Relaxed structures from a DFT study of Bi on W's site in free-standing monolayer 2H-WS2

They can include metastable forms and reference structures, such as a clean host or a free molecule. Learned potentials proposed many of the starting structures, and made any amorphous part.

A slab (BiS72W35, charge +1), relaxed in HSE06:
108
Lattice="18.9535 0 0 -9.4768 16.4142 0 0 0 19" pbc="T T F"
S 6.325 1.828 7.938
S 9.473 1.828 7.936
S 12.621 1.828 7.938
S -0.003 2.115 7.922
S 4.745 4.559 7.941
S 7.897 4.56 7.938
S 11.05 4.56 7.938
S 14.201 4.558 7.941
S -1.606 4.69 7.916
S 1.599 4.69 7.916
S -3.174 7.325 7.932
S -0.003 7.346 7.931
S 3.168 7.326 7.932
S 6.32 7.29 7.935
S 9.473 7.286 7.936
S 12.626 7.29 7.935
S -4.725 10.012 7.929
S -1.577 10.035 7.929
S 1.571 10.035 7.929
S 4.718 10.013 7.93
S 7.889 10.011 7.939
S 11.058 10.011 7.939
S -6.258 12.699 7.934
S -3.125 12.739 7.93
S 3.118 12.739 7.93
S 6.251 12.699 7.935
S 9.473 12.736 7.949
S -0.003 12.754 7.929
S -7.615 15.379 7.9
S 7.608 15.379 7.901
S -4.605 15.458 7.921
S -1.55 15.491 7.932
S 1.542 15.49 7.932
S 4.597 15.458 7.921
S 3.123 1.818 7.98
S 15.823 1.818 7.98
W 9.473 0 9.498
W 4.74 2.732 9.498
W 7.899 2.738 9.498
W 11.048 2.738 9.498
W 14.206 2.732 9.499
W -1.593 2.93 9.499
W 1.586 2.93 9.499
W -3.185 5.518 9.497
W -0.003 5.547 9.497
W 3.178 5.519 9.497
W 6.319 5.473 9.497
W 9.473 5.469 9.497
W 12.627 5.473 9.498
W -1.589 8.231 9.496
W 1.582 8.232 9.496
W 4.741 8.208 9.497
W 7.896 8.194 9.498
W 11.051 8.194 9.497
W 14.206 8.207 9.497
W -6.291 10.901 9.497
W -3.148 10.927 9.496
W -0.003 10.94 9.496
W 3.141 10.927 9.497
W 6.284 10.901 9.498
W 9.473 10.919 9.498
W -7.834 13.574 9.499
W -4.677 13.643 9.498
W 4.67 13.643 9.499
W 7.828 13.575 9.5
W -1.562 13.664 9.497
W 1.555 13.664 9.497
W -6.151 16.32 9.499
W 6.144 16.32 9.5
Bi 9.474 16.276 9.501
W -3.101 16.41 9.498
W 3.094 16.41 9.498
S 3.124 1.819 11.019
S 15.823 1.819 11.018
S 9.474 12.735 11.05
S 6.326 1.828 11.058
S 9.473 1.828 11.059
S 12.621 1.828 11.059
S -0.003 2.117 11.078
S 4.746 4.559 11.055
S 7.897 4.561 11.057
S 11.05 4.561 11.057
S 14.201 4.559 11.055
S -1.606 4.691 11.08
S 1.6 4.692 11.08
S -3.174 7.326 11.062
S -0.003 7.347 11.062
S 3.167 7.326 11.062
S 6.32 7.29 11.059
S 9.473 7.286 11.059
S 12.627 7.29 11.059
S -4.724 10.012 11.064
S -1.577 10.035 11.063
S 1.57 10.035 11.064
S 4.718 10.012 11.065
S 7.889 10.01 11.057
S 11.058 10.01 11.056
S -6.256 12.698 11.062
S -3.124 12.738 11.064
S 3.117 12.738 11.065
S 6.25 12.698 11.063
S -0.004 12.753 11.065
S -7.614 15.378 11.1
S 7.607 15.379 11.1
S -4.604 15.457 11.076
S -1.549 15.49 11.063
S 1.542 15.49 11.064
S 4.596 15.457 11.077

A slab (BiS72W35, charge +2, net moment 1 μB), relaxed in rev-vdW-DF2:
108
Lattice="19.0394 0 0 -9.5197 16.4886 0 0 0 19" pbc="T T F"
S 6.361 1.839 7.921
S 9.52 1.838 7.917
S 12.678 1.839 7.921
S 0 2.13 7.893
S 4.774 4.584 7.922
S 7.937 4.584 7.92
S 11.102 4.584 7.921
S 14.265 4.584 7.923
S -1.615 4.704 7.902
S 1.614 4.704 7.902
S 6.354 7.326 7.916
S 9.52 7.323 7.92
S 12.686 7.326 7.916
S -3.184 7.358 7.915
S 0 7.373 7.916
S 3.184 7.358 7.915
S -4.74 10.054 7.914
S -1.58 10.079 7.912
S 1.58 10.08 7.912
S 4.74 10.055 7.914
S 7.931 10.061 7.921
S 11.108 10.061 7.921
S -6.263 12.746 7.909
S 6.264 12.747 7.909
S -3.133 12.8 7.914
S 0 12.812 7.912
S 3.133 12.8 7.914
S 9.52 12.82 7.941
S -7.665 15.436 7.892
S 7.665 15.436 7.893
S -4.632 15.534 7.903
S 4.632 15.535 7.904
S -1.554 15.564 7.914
S 1.555 15.564 7.915
S 3.159 1.83 7.95
S 15.88 1.831 7.951
W 6.405 -0.001 9.498
W 9.52 0.005 9.499
W 12.635 -0.001 9.499
W 4.767 2.748 9.498
W 14.272 2.748 9.5
W 7.941 2.753 9.498
W 11.098 2.753 9.499
W -1.615 2.924 9.5
W 1.615 2.924 9.499
W -3.2 5.543 9.499
W 3.2 5.543 9.499
W 6.354 5.503 9.498
W 9.52 5.496 9.499
W 12.685 5.503 9.499
W 0 5.562 9.499
W 4.767 8.241 9.499
W 7.933 8.236 9.499
W 11.106 8.236 9.499
W 14.272 8.241 9.499
W -1.592 8.267 9.499
W 1.592 8.267 9.499
W -6.318 10.948 9.499
W 6.318 10.948 9.499
W -3.156 10.977 9.498
W 0 10.989 9.498
W 3.156 10.977 9.499
W 9.52 10.978 9.499
W -7.824 13.632 9.499
W 7.825 13.633 9.5
W -4.697 13.707 9.498
W -1.564 13.73 9.498
W 1.564 13.73 9.499
W 4.697 13.707 9.499
W -6.179 16.421 9.499
W 6.179 16.421 9.5
Bi 9.52 16.461 9.502
S 3.159 1.83 11.047
S 15.88 1.831 11.048
S 6.361 1.839 11.076
S 9.519 1.838 11.081
S 12.677 1.839 11.077
S 0 2.132 11.107
S 4.774 4.584 11.075
S 7.937 4.584 11.077
S 11.102 4.584 11.077
S 14.265 4.585 11.075
S -1.615 4.704 11.096
S 1.615 4.705 11.096
S 6.354 7.326 11.081
S 9.52 7.323 11.077
S 12.686 7.326 11.082
S -3.184 7.358 11.083
S 0 7.374 11.082
S 3.184 7.358 11.082
S -4.74 10.055 11.083
S -1.58 10.08 11.085
S 1.58 10.08 11.085
S 4.74 10.055 11.083
S 7.931 10.061 11.077
S 11.108 10.061 11.077
S -6.263 12.746 11.089
S 6.263 12.746 11.089
S -3.133 12.8 11.083
S 0 12.812 11.085
S 3.133 12.8 11.084
S 9.52 12.819 11.057
S -7.663 15.435 11.108
S 7.664 15.436 11.108
S -4.631 15.534 11.094
S 4.631 15.535 11.095
S -1.555 15.564 11.083
S 1.554 15.564 11.083

A slab (BiS72W35, charge +1, net moment 2 μB), relaxed in rev-vdW-DF2:
108
Lattice="19.0394 0 0 -9.5197 16.4886 0 0 0 19" pbc="T T F"
S 6.359 1.838 7.925
S 9.52 1.838 7.922
S 12.68 1.838 7.926
S 0 2.132 7.889
S 4.772 4.588 7.926
S 7.937 4.582 7.925
S 11.102 4.582 7.925
S 14.268 4.587 7.926
S -1.614 4.697 7.911
S 1.614 4.698 7.911
S 6.352 7.325 7.922
S 9.52 7.323 7.925
S 12.688 7.324 7.922
S -3.181 7.357 7.919
S 0 7.373 7.919
S 3.181 7.357 7.918
S -4.738 10.053 7.917
S -1.579 10.08 7.917
S 1.579 10.08 7.917
S 4.738 10.053 7.918
S 7.932 10.061 7.925
S 11.107 10.061 7.925
S -6.258 12.741 7.909
S 6.258 12.741 7.91
S -3.133 12.8 7.917
S 0 12.815 7.917
S 3.133 12.801 7.918
S -7.673 15.423 7.887
S 7.673 15.423 7.889
S -4.644 15.537 7.909
S 4.644 15.538 7.91
S -1.556 15.564 7.917
S 1.557 15.564 7.918
S 3.169 1.829 7.95
S 15.87 1.829 7.951
S 9.519 12.829 7.95
Bi 0 -0.001 9.5
W 9.52 0.003 9.501
W 4.768 2.752 9.501
W 7.94 2.752 9.502
W 11.099 2.752 9.502
W 14.271 2.752 9.502
W -1.616 2.907 9.502
W 1.616 2.907 9.501
W -3.198 5.545 9.503
W 3.198 5.545 9.502
W 6.354 5.499 9.502
W 9.52 5.496 9.502
W 12.686 5.499 9.503
W 0 5.565 9.503
W 4.763 8.242 9.502
W 7.933 8.236 9.502
W 11.106 8.236 9.502
W 14.276 8.242 9.502
W -1.59 8.266 9.502
W 1.59 8.266 9.502
W -6.315 10.946 9.501
W 6.315 10.946 9.501
W -3.155 10.977 9.501
W 0 10.992 9.502
W 3.156 10.977 9.502
W 9.52 10.982 9.501
W -7.81 13.635 9.5
W 7.81 13.635 9.5
W -4.7 13.705 9.5
W -1.565 13.732 9.501
W 1.565 13.732 9.501
W 4.7 13.705 9.501
W -6.194 16.434 9.5
W 6.194 16.434 9.501
W -3.118 16.484 9.5
W 3.118 16.484 9.502
S 3.169 1.828 11.051
S 6.359 1.837 11.077
S 9.519 1.837 11.081
S 12.68 1.838 11.078
S 15.87 1.829 11.052
S 0 2.13 11.112
S 4.772 4.587 11.078
S 7.937 4.582 11.079
S 11.102 4.582 11.08
S 14.268 4.587 11.079
S -1.614 4.697 11.094
S 1.615 4.697 11.093
S 6.352 7.325 11.082
S 9.52 7.323 11.079
S 12.688 7.325 11.082
S -3.182 7.357 11.086
S 0 7.373 11.086
S 3.182 7.357 11.086
S -4.738 10.054 11.085
S -1.579 10.08 11.087
S 1.579 10.08 11.087
S 4.738 10.054 11.086
S 7.932 10.062 11.077
S 11.107 10.062 11.077
S -6.259 12.742 11.091
S 6.259 12.742 11.092
S -3.134 12.801 11.084
S 0 12.815 11.086
S 3.134 12.801 11.085
S 9.52 12.829 11.05
S -7.673 15.423 11.111
S 7.674 15.423 11.112
S -4.644 15.537 11.091
S 4.644 15.537 11.093
S -1.557 15.564 11.085
S 1.557 15.564 11.085

A slab (BiS72W35, net moment 1 μB), relaxed in rev-vdW-DF2:
108
Lattice="19.0394 0 0 -9.5197 16.4886 0 0 0 19" pbc="T T F"
S 6.356 1.835 7.927
S 9.519 1.835 7.925
S 12.683 1.835 7.926
S 0.001 2.14 7.885
S 4.768 4.584 7.929
S 7.935 4.58 7.927
S 11.103 4.58 7.926
S 14.27 4.584 7.928
S -1.612 4.701 7.911
S 1.612 4.702 7.911
S 6.35 7.324 7.925
S 9.519 7.321 7.925
S 12.688 7.324 7.925
S -3.182 7.359 7.92
S 0 7.378 7.92
S 3.182 7.359 7.92
S -4.741 10.057 7.918
S -1.58 10.081 7.919
S 1.579 10.081 7.919
S 4.74 10.057 7.918
S 7.929 10.059 7.926
S 11.11 10.059 7.926
S -6.275 12.753 7.919
S -3.136 12.799 7.919
S -0.001 12.813 7.918
S 3.136 12.799 7.918
S 6.275 12.753 7.919
S 9.52 12.807 7.94
S -7.667 15.437 7.883
S 7.668 15.437 7.883
S -4.639 15.534 7.911
S 4.64 15.535 7.91
S -1.557 15.561 7.919
S 1.556 15.561 7.918
S 3.156 1.827 7.959
S 15.882 1.828 7.957
W 9.519 -0.001 9.502
W 4.764 2.748 9.503
W 7.937 2.75 9.503
W 11.101 2.75 9.502
W 14.274 2.748 9.502
W -1.608 2.913 9.502
W 1.606 2.914 9.502
W -3.196 5.547 9.503
W 3.195 5.548 9.503
W 6.351 5.497 9.503
W 9.519 5.494 9.502
W 12.687 5.497 9.502
W 0 5.571 9.503
W 4.762 8.245 9.503
W 7.934 8.234 9.502
W 11.104 8.234 9.502
W 14.276 8.245 9.502
W -1.591 8.268 9.503
W 1.59 8.268 9.503
W -6.315 10.949 9.502
W 6.314 10.949 9.502
W -3.158 10.978 9.502
W 0 10.992 9.503
W 3.157 10.978 9.502
W 9.519 10.975 9.501
W -7.852 13.641 9.501
W 7.851 13.641 9.5
W -4.699 13.707 9.502
W -1.567 13.729 9.502
W 1.566 13.729 9.502
W 4.699 13.707 9.501
W -6.196 16.419 9.502
W 6.196 16.42 9.5
Bi 9.52 16.449 9.497
W -3.116 16.481 9.502
W 3.116 16.481 9.501
S 3.156 1.827 11.046
S 15.882 1.827 11.045
S 6.356 1.835 11.078
S 9.52 1.835 11.08
S 12.683 1.835 11.077
S 0 2.136 11.116
S 4.768 4.583 11.078
S 7.936 4.58 11.079
S 11.103 4.58 11.079
S 14.27 4.583 11.076
S -1.612 4.7 11.094
S 1.611 4.701 11.095
S 6.351 7.324 11.081
S 9.519 7.321 11.08
S 12.688 7.324 11.08
S -3.183 7.359 11.086
S -0.001 7.378 11.086
S 3.182 7.359 11.086
S -4.741 10.058 11.086
S -1.581 10.082 11.086
S 1.58 10.082 11.086
S 4.741 10.058 11.087
S 7.929 10.06 11.077
S 11.109 10.06 11.077
S -6.277 12.754 11.084
S -3.137 12.8 11.086
S 0 12.814 11.086
S 3.136 12.8 11.085
S 6.276 12.754 11.083
S 9.519 12.807 11.061
S -7.67 15.439 11.117
S 7.67 15.438 11.115
S -4.64 15.534 11.094
S 4.641 15.535 11.092
S -1.556 15.561 11.085
S 1.557 15.561 11.085

A slab (BiS72W35, charge -1), relaxed in rev-vdW-DF2:
108
Lattice="19.0394 0 0 -9.5197 16.4886 0 0 0 19" pbc="T T F"
S 3.171 1.829 7.949
S 6.357 1.834 7.924
S 9.52 1.835 7.921
S 12.684 1.835 7.923
S 0.001 2.127 7.879
S 4.767 4.587 7.923
S 7.936 4.581 7.921
S 11.104 4.582 7.921
S 14.273 4.587 7.922
S -1.61 4.689 7.91
S 1.611 4.687 7.911
S 6.35 7.327 7.921
S 9.52 7.326 7.921
S 12.691 7.327 7.921
S -3.178 7.358 7.913
S 0.001 7.373 7.913
S 3.179 7.357 7.913
S -4.737 10.058 7.914
S -1.578 10.081 7.913
S 1.579 10.081 7.913
S 4.738 10.058 7.914
S 7.931 10.067 7.924
S 11.109 10.067 7.924
S -6.264 12.75 7.912
S 6.266 12.75 7.913
S -3.134 12.802 7.915
S 0 12.815 7.914
S 3.135 12.802 7.914
S -7.676 15.424 7.88
S 7.679 15.425 7.881
S -4.654 15.539 7.912
S 4.654 15.539 7.912
S -1.559 15.562 7.914
S 1.559 15.562 7.914
S 15.873 1.828 7.95
S 9.521 12.83 7.95
Bi 0.003 0 9.5
W 4.767 2.752 9.498
W 7.938 2.751 9.497
W 11.103 2.751 9.496
W 14.275 2.751 9.497
W -1.611 2.891 9.498
W 1.616 2.888 9.499
W -3.192 5.549 9.496
W 3.192 5.548 9.497
W 6.352 5.498 9.497
W 9.52 5.496 9.496
W 12.689 5.498 9.496
W 0 5.567 9.497
W -4.757 8.246 9.497
W 4.758 8.245 9.497
W 7.934 8.239 9.497
W 11.107 8.239 9.497
W -1.588 8.267 9.496
W 1.589 8.267 9.496
W 6.311 10.95 9.498
W -6.31 10.95 9.498
W -3.154 10.979 9.497
W 0 10.992 9.497
W 3.155 10.979 9.497
W 9.52 10.986 9.499
W -7.823 13.646 9.5
W 7.826 13.646 9.5
W -4.698 13.705 9.499
W -1.565 13.731 9.497
W 1.567 13.731 9.497
W 4.699 13.705 9.498
W -6.21 16.443 9.499
W 6.211 16.439 9.499
W -3.118 16.478 9.498
W 0 16.486 9.497
W 3.119 16.479 9.497
S 3.172 1.83 11.049
S 15.872 1.83 11.046
S 9.521 12.828 11.049
S 6.358 1.835 11.071
S 9.521 1.835 11.072
S 12.684 1.835 11.071
S 0.001 2.128 11.118
S 4.768 4.588 11.071
S 7.936 4.582 11.072
S 11.104 4.582 11.072
S 14.273 4.587 11.071
S -1.611 4.69 11.084
S 1.611 4.688 11.084
S 6.35 7.326 11.072
S 9.52 7.325 11.072
S 12.691 7.326 11.072
S -3.178 7.358 11.08
S 0.001 7.374 11.08
S 3.179 7.358 11.08
S -4.736 10.057 11.081
S -1.578 10.081 11.08
S 1.579 10.081 11.08
S 4.737 10.057 11.081
S 7.931 10.066 11.072
S 11.11 10.066 11.072
S -6.263 12.749 11.086
S 6.265 12.749 11.085
S -3.133 12.802 11.081
S 0.001 12.815 11.081
S 3.134 12.802 11.081
S -7.675 15.424 11.121
S 7.678 15.425 11.118
S -4.653 15.539 11.085
S 4.653 15.539 11.085
S -1.558 15.562 11.081
S 1.559 15.562 11.08

A slab (BiS72W35, charge -2, net moment 1 μB), relaxed in rev-vdW-DF2:
108
Lattice="19.0394 0 0 -9.5197 16.4886 0 0 0 19" pbc="T T F"
S 0.001 2.119 7.847
S -7.684 15.429 7.847
S 7.685 15.428 7.848
S 6.354 1.832 7.927
S 9.52 1.833 7.925
S 12.687 1.832 7.927
S 4.764 4.586 7.927
S 7.935 4.581 7.926
S 11.106 4.581 7.926
S 14.277 4.585 7.927
S -1.604 4.674 7.913
S 1.605 4.673 7.914
S 6.348 7.328 7.925
S 9.52 7.327 7.926
S 12.693 7.328 7.925
S -3.175 7.354 7.918
S 0 7.369 7.917
S 3.176 7.354 7.918
S -4.739 10.062 7.918
S -1.578 10.081 7.917
S 1.579 10.081 7.917
S 4.739 10.061 7.918
S 7.93 10.07 7.927
S 11.11 10.071 7.927
S -6.274 12.762 7.914
S -3.137 12.804 7.917
S 0 12.815 7.917
S 3.138 12.804 7.917
S 6.275 12.762 7.914
S -4.67 15.541 7.914
S 4.67 15.541 7.913
S -1.563 15.562 7.918
S 1.563 15.562 7.918
S 3.167 1.828 7.95
S 15.875 1.827 7.951
S 9.521 12.832 7.951
Bi 0.001 -0.001 9.499
W 4.763 2.749 9.5
W 7.937 2.749 9.5
W 11.104 2.749 9.5
W 14.278 2.749 9.5
W -1.612 2.877 9.5
W 1.615 2.875 9.5
W -3.184 5.542 9.5
W 3.185 5.542 9.5
W 6.349 5.498 9.5
W 9.52 5.496 9.5
W 12.691 5.498 9.5
W 0 5.561 9.5
W -4.756 8.246 9.5
W 4.757 8.246 9.5
W 7.933 8.241 9.5
W 11.108 8.241 9.5
W -1.587 8.266 9.5
W 1.588 8.266 9.5
W -6.312 10.96 9.5
W -3.155 10.981 9.5
W 0 10.992 9.5
W 3.155 10.981 9.5
W 6.312 10.959 9.5
W 9.52 10.989 9.5
W -7.835 13.653 9.5
W -4.704 13.708 9.5
W -1.567 13.73 9.5
W 1.568 13.73 9.5
W 4.704 13.708 9.5
W 7.837 13.653 9.5
W -6.222 16.449 9.5
W 6.222 16.447 9.5
W -3.128 16.475 9.5
W 0 16.484 9.5
W 3.128 16.475 9.5
S 3.167 1.828 11.05
S 15.875 1.827 11.049
S 9.521 12.832 11.05
S 6.354 1.832 11.073
S 9.52 1.833 11.075
S 12.687 1.832 11.073
S 4.764 4.586 11.073
S 7.935 4.581 11.074
S 11.106 4.581 11.074
S 14.277 4.585 11.073
S -1.604 4.674 11.087
S 1.605 4.673 11.086
S 6.348 7.327 11.075
S 9.52 7.327 11.074
S 12.693 7.327 11.075
S -3.175 7.354 11.082
S 0.001 7.369 11.083
S 3.176 7.354 11.082
S -4.739 10.061 11.082
S -1.578 10.081 11.083
S 1.579 10.081 11.083
S 4.739 10.061 11.082
S 7.93 10.07 11.073
S 11.11 10.07 11.073
S -6.274 12.762 11.087
S -3.137 12.804 11.083
S 0 12.815 11.083
S 3.138 12.804 11.083
S 6.275 12.762 11.087
S -4.67 15.541 11.087
S 4.67 15.541 11.087
S -1.563 15.562 11.082
S 1.563 15.562 11.082
S 0.001 2.118 11.152
S -7.684 15.429 11.153
S 7.686 15.429 11.152
